Relaxed structures: Si/Si0.71875Ge0.15625Sn0.125 on Si0.21875Ge0.78125(001)

Each layer is strained to the substrate's lattice, and an alloy is one quasirandom cell.

Bulk Si0.71875Ge0.15625Sn0.125, strained in its (001) plane (5 Ge, 23 Si and 4 Sn atoms), relaxed in r2SCAN+rVV10:
32
Lattice="7.9224 0 0 0 7.9224 0 0 0 11.1967" pbc="T T T"
Si 0.039 0.053 0.644
Si 3.918 0.059 0.647
Ge 4.05 3.915 0.571
Si 7.834 3.917 0.563
Si 1.971 0.135 2.017
Ge 5.948 0.101 1.988
Si 5.977 3.849 1.996
Sn 1.95 3.851 2.049
Si 5.982 1.994 3.467
Sn 5.958 5.915 3.511
Si 1.945 1.865 3.565
Sn 1.97 6.067 3.601
Ge 3.962 1.959 4.849
Si 0.006 1.955 4.902
Si 3.985 5.95 5.101
Si 7.902 5.951 5.152
Si 0.02 3.897 6.34
Ge 3.964 0.034 6.38
Si -0.001 0.054 6.356
Ge 3.939 3.917 6.358
Si 5.976 0.141 7.652
Si 5.97 3.825 7.659
Si 1.947 0.02 7.753
Si 1.95 3.938 7.757
Si 1.969 1.979 9.097
Si 5.952 1.961 9.08
Si 1.962 5.941 9.112
Sn 5.953 5.966 9.071
Si 3.969 1.945 10.391
Si 7.912 1.968 10.421
Si 3.86 5.984 10.533
Si 0.095 5.959 10.565

A superlattice of the two layers (8 Ge, 81 Si and 7 Sn atoms), relaxed in r2SCAN:
96
Lattice="7.9224 0 0 0 7.9224 0 0 0 32.7001" pbc="T T T"
Si 3.999 0.014 0.726
Si 7.886 0.037 0.711
Si 3.964 3.936 0.687
Si 7.921 3.913 0.663
Si 1.978 0.025 1.998
Si 1.977 3.929 1.997
Si 5.947 3.931 2.004
Si 5.945 0.025 2.062
Si 1.982 1.978 3.349
Si 1.976 5.938 3.299
Si 5.947 5.929 3.323
Si 5.942 1.99 3.371
Si 0.005 5.936 4.644
Si 3.957 5.936 4.635
Si 0.005 1.983 4.672
Si 3.957 1.983 4.672
Si 0.004 3.965 5.979
Si 3.957 3.967 5.976
Si 0.001 7.916 5.975
Si 3.96 7.914 5.972
Si 1.981 3.964 7.296
Si 5.941 3.964 7.294
Si 1.981 7.919 7.296
Si 5.941 7.919 7.295
Si 1.981 1.985 8.613
Si 5.941 1.981 8.617
Si 1.98 5.938 8.613
Si 5.941 5.941 8.616
Si 0.003 1.987 9.938
Si 3.957 1.985 9.939
Si 0.003 5.938 9.929
Si 3.957 5.939 9.93
Si 0.01 7.916 11.24
Si 3.949 7.917 11.245
Si 3.96 3.969 11.263
Si 7.921 3.97 11.267
Si 5.943 7.915 12.529
Si 1.982 3.974 12.591
Si 5.938 3.974 12.591
Si 1.977 7.913 12.585
Si 5.941 1.949 13.849
Si 1.978 1.981 13.888
Si 1.979 5.944 13.942
Si 5.939 5.981 13.897
Si 3.978 1.942 15.171
Si 7.901 1.965 15.179
Si 7.897 5.966 15.249
Si 3.982 5.989 15.25
Ge 4.08 3.93 16.51
Si 7.803 3.933 16.482
Si 0.015 0.04 16.571
Si 3.946 0.046 16.592
Si 1.968 0.107 17.919
Ge 5.954 0.108 17.942
Si 5.983 3.844 17.947
Sn 1.944 3.881 17.94
Si 1.942 1.87 19.44
Si 5.986 1.996 19.409
Sn 5.963 5.915 19.446
Sn 1.968 6.068 19.531
Si 0.019 1.957 20.813
Ge 3.949 1.96 20.754
Si 3.985 5.949 21.022
Si 7.904 5.951 21.078
Ge 3.96 0.037 22.289
Si 0.005 0.057 22.267
Si 0.025 3.895 22.252
Ge 3.935 3.915 22.269
Si 5.977 0.144 23.554
Si 5.972 3.824 23.562
Si 1.947 0.021 23.66
Si 1.949 3.938 23.665
Si 1.968 1.98 24.996
Si 5.953 1.962 24.979
Si 1.961 5.942 25.013
Sn 5.955 5.967 24.974
Si 3.968 1.946 26.279
Si 7.914 1.969 26.316
Si 3.856 5.984 26.427
Si 0.1 5.959 26.467
Si 0.044 0.058 27.735
Si 3.914 0.064 27.726
Ge 4.044 3.911 27.654
Si 7.839 3.913 27.657
Si 1.978 0.149 29.106
Ge 5.942 0.103 29.055
Sn 1.955 3.834 29.149
Si 5.971 3.846 29.068
Si 5.972 1.991 30.527
Sn 5.947 5.916 30.565
Si 1.956 1.857 30.686
Sn 1.983 6.073 30.666
Si 7.892 1.948 31.97
Ge 3.997 1.954 31.966
Si 3.992 5.952 32.176
Si 7.898 5.957 32.179
